Relaxed surfaces of YZnSn (P63/mmc)

Miller indices refer to the conventional cell with roughly a = 4.5 Å, c = 15.7 Å. A slab's termination, or an adsorbate's site, needn't be the most stable one. Unless it was free, the lattice is the bulk crystal's, which may come from another functional.

A (10-14) slab (16 Sn, 16 Y and 16 Zn atoms), relaxed in r2SCAN:
48
Lattice="4.4535 0 0 0 22.3462 0 0 0 25.4064" pbc="T T F"
Sn 0 9.114 7.891
Sn 2.227 14.676 7.92
Zn 2.227 4.094 8.152
Zn 0 20.712 8.394
Y 2.227 11.399 8.549
Y 2.227 0.298 8.602
Y 0 6.032 8.55
Y 0 16.921 8.558
Sn 2.227 19.241 8.66
Sn 0 2.685 8.837
Zn 0 13.838 9.015
Zn 2.227 8.595 9.339
Zn 0 0.584 10.536
Sn 2.227 6.33 10.801
Sn 0 12.089 10.991
Zn 2.227 18.038 11.148
Y 0 19.985 11.241
Y 2.227 3.172 11.253
Y 0 8.777 11.325
Y 2.227 14.365 11.288
Zn 2.227 10.685 11.406
Sn 0 16.611 11.641
Sn 2.227 0.081 11.922
Zn 0 5.972 12.228
Zn 2.227 20.081 13.178
Sn 0 3.626 13.484
Sn 2.227 9.443 13.766
Zn 0 15.369 14
Y 0 11.688 14.119
Y 2.227 17.276 14.081
Y 0 0.535 14.154
Y 2.227 6.068 14.166
Zn 0 8.016 14.258
Sn 2.227 13.964 14.415
Sn 0 19.724 14.605
Zn 2.227 3.123 14.871
Zn 0 17.458 16.067
Zn 2.227 12.215 16.391
Sn 2.227 1.022 16.569
Sn 0 6.812 16.746
Y 0 3.41 16.804
Y 2.227 9.133 16.849
Y 0 14.655 16.857
Y 2.227 20.021 16.856
Zn 2.227 5.341 17.013
Zn 0 21.959 17.254
Sn 0 11.377 17.486
Sn 2.227 16.94 17.515

A (0001) slab (8 Sn, 8 Y and 8 Zn atoms), relaxed in r2SCAN:
24
Lattice="4.4535 0 0 0 7.7137 0 0 0 31.4664" pbc="T T F"
Y 0 7.637 8.135
Sn 2.227 1.392 9.43
Sn 0 5.036 9.365
Zn 2.227 6.434 10.209
Zn 0 2.566 10.316
Y 2.227 3.901 11.679
Y 0 7.674 11.718
Zn 0 2.565 13.092
Zn 2.227 6.433 13.134
Sn 2.227 1.29 13.875
Sn 0 5.134 13.888
Y 0 0.013 15.725
Y 2.227 3.844 15.741
Sn 0 2.566 17.592
Sn 2.227 6.437 17.579
Zn 0 5.137 18.332
Zn 2.227 1.292 18.374
Y 2.227 3.897 19.748
Y 0 7.669 19.788
Zn 2.227 1.29 21.151
Zn 0 5.136 21.258
Sn 0 2.465 22.037
Sn 2.227 6.535 22.101
Y 2.227 3.934 23.331

A (10-13) slab (16 Sn, 16 Y and 16 Zn atoms), relaxed in r2SCAN with the first 19 atoms held:
48
Lattice="4.4535 0 0 2.2267 19.8803 0 0 0 27.5314" pbc="T T F"
Zn 4.453 7.194 11.727
Y 2.227 18.677 12.041
Zn 4.453 16.76 12.25
Sn 2.227 1.326 12.27
Sn 2.227 10.893 12.793
Y 4.453 13.146 12.825
Sn 2.227 15.4 12.857
Sn 4.453 5.086 13.379
Zn 4.453 9.532 13.4
Y 2.227 7.615 13.609
Zn 4.453 19.098 13.923
Y 4.453 2.084 14.393
Zn 2.227 4.95 14.863
Y 4.453 16.433 15.177
Zn 2.227 14.516 15.386
Sn 2.227 18.962 15.406
Sn 4.453 8.648 15.929
Y 2.227 10.902 15.961
Sn 4.453 13.155 15.993
Zn 2.227 4.786 8.009
Y 4.453 6.702 8.293
Zn 2.227 9.568 8.538
Sn 4.453 3.475 8.871
Y 2.227 1.087 8.979
Zn 2.227 19.025 9.132
Sn 4.453 13.169 9.617
Sn 4.453 17.623 9.59
Y 2.227 15.303 9.766
Zn 2.227 11.831 9.911
Sn 2.227 7.366 10.314
Y 4.453 9.925 10.486
Zn 4.453 1.603 10.837
Y 2.227 4.321 11.252
Sn 2.227 2.836 16.483
Zn 2.227 7.287 16.634
Y 4.453 5.346 16.72
Zn 2.227 16.876 17.134
Y 4.453 19.583 17.7
Zn 4.453 2.458 17.857
Zn 4.453 11.699 18.188
Y 2.227 14.17 18.304
Sn 4.453 16.455 18.583
Y 4.453 8.708 19.024
Sn 2.227 6.394 19.257
Sn 2.227 10.984 19.348
Zn 4.453 4.957 19.589
Sn 4.453 0.686 19.827
Y 2.227 2.912 19.78

A (10-12) slab (12 Sn, 12 Y and 12 Zn atoms), relaxed in r2SCAN with the first 16 atoms held:
36
Lattice="4.4535 0 0 0 17.9123 0 0 0 26.1769" pbc="T T F"
Sn 2.227 2.856 11.131
Y 0 0.326 11.348
Y 2.227 9.282 11.348
Sn 0 6.752 11.565
Zn 2.227 16.387 11.889
Sn 0 15.154 12.725
Zn 2.227 6.878 13.05
Zn 2.227 1.069 13.127
Y 0 3.974 13.088
Y 2.227 12.93 13.088
Sn 0 10.705 13.451
Zn 2.227 9.472 14.288
Sn 0 1.195 14.612
Y 0 7.621 14.829
Y 2.227 16.577 14.829
Sn 2.227 5.091 15.046
Sn 0 4.496 7.539
Y 2.227 2.289 7.918
Zn 0 0.253 8.455
Sn 2.227 16.826 9.073
Y 2.227 5.704 9.543
Zn 0 8.599 9.474
Zn 0 3.002 9.739
Y 0 14.561 9.681
Sn 2.227 12.395 9.926
Zn 0 11.101 10.434
Zn 0 14.759 15.743
Sn 2.227 13.464 16.251
Zn 0 4.945 16.438
Y 0 11.299 16.496
Y 2.227 2.243 16.634
Zn 0 17.26 16.702
Sn 2.227 9.034 17.104
Zn 0 7.694 17.722
Y 2.227 5.658 18.258
Sn 0 3.451 18.638
